Relaxed crystal structures

Rb2AuI (P-6m2), relaxed in PBE:
{"group": "P-6m2", "cell": {"a": 6.229, "c": 7.273}, "sites": [["Rb", "1c", "1/3", "2/3", 0], ["Au", "1e", "2/3", "1/3", 0], ["Rb", "1f", "2/3", "1/3", 0.5], ["I", "1d", "1/3", "2/3", 0.5]]}

Cs3Rb3Au2Te2 (R3), relaxed in PBE:
{"group": "R3", "cell": {"a": 9.261, "c": 24.206}, "sites": [["Te", "3a", 0, 0, 0], ["Te", "3a", 0, 0, 0.5077], ["Au", "3a", 0, 0, 0.2904], ["Au", "3a", 0, 0, 0.8004], ["Cs", "9b", 0.0333, 0.3816, 0.0635], ["Rb", "9b", 0.6239, 0.9581, 0.5657]]}

RbAuI2 (I-42d), relaxed in PBE:
{"group": "I-42d", "cell": {"a": 15.227, "c": 8.844}, "sites": [["Rb", "8d", 0.1241, 0.25, 0.125], ["Au", "8d", 0.5758, 0.25, 0.125], ["I", "16e", 0.2946, 0.0801, 0.0942]]}

RbAuI2 (P6222), relaxed in PBE:
{"group": "P6_222", "cell": {"a": 8.51, "c": 16.485}, "sites": [["Rb", "3c", 0.5, 0, 0], ["Au", "3b", 0, 0, 0.5], ["I", "6j", 0.1746, 0.3492, 0.5]]}

RbAuI2 (R-3m), relaxed in PBE:
{"group": "R-3m", "cell": {"a": 6.044, "c": 24.235}, "sites": [["Au", "3a", 0, 0, 0], ["Rb", "3b", 0, 0, 0.5], ["I", "6c", 0, 0, 0.1062]]}

Rb4Au3I7 (R3m), relaxed in PBE:
{"group": "R3m", "cell": {"a": 12.156, "c": 23.258}, "sites": [["Rb", "3a", 0, 0, 0], ["Rb", "9b", 0.5206, 0.4794, -0.0268], ["Au", "9b", 0.8349, 0.1651, 0.1668], ["I", "9b", 0.8312, 0.1688, 0.0563], ["I", "9b", 0.1724, 0.8276, 0.944], ["I", "3a", 0, 0, 0.566]]}

Rb3Au2I5 (C2/m), relaxed in PBE:
{"group": "C2/m", "cell": {"a": 17.134, "b": 5.409, "c": 15.64, "beta": 101.63}, "sites": [["Rb", "2a", 0, 0, 0], ["Rb", "4i", 0.4522, 0, 0.3417], ["Au", "4i", 0.7254, 0, 0.1695], ["I", "4i", 0.5737, 0, 0.1604], ["I", "4i", 0.8771, 0, 0.1794], ["I", "2c", 0, 0, 0.5]]}

Rb4Au3I7 (C2/m), relaxed in PBE:
{"group": "C2/m", "cell": {"a": 17.083, "b": 5.476, "c": 20.719, "beta": 99.46}, "sites": [["Au", "2a", 0, 0, 0], ["Au", "4i", 0.6646, 0, 0.2535], ["Rb", "4i", 0.3337, 0, 0.1268], ["Rb", "4i", 0.9949, 0, 0.3822], ["I", "4i", 0.1488, 0, 0.9922], ["I", "4i", 0.8135, 0, 0.2457], ["I", "4i", 0.516, 0, 0.2618], ["I", "2d", 0, 0.5, 0.5]]}
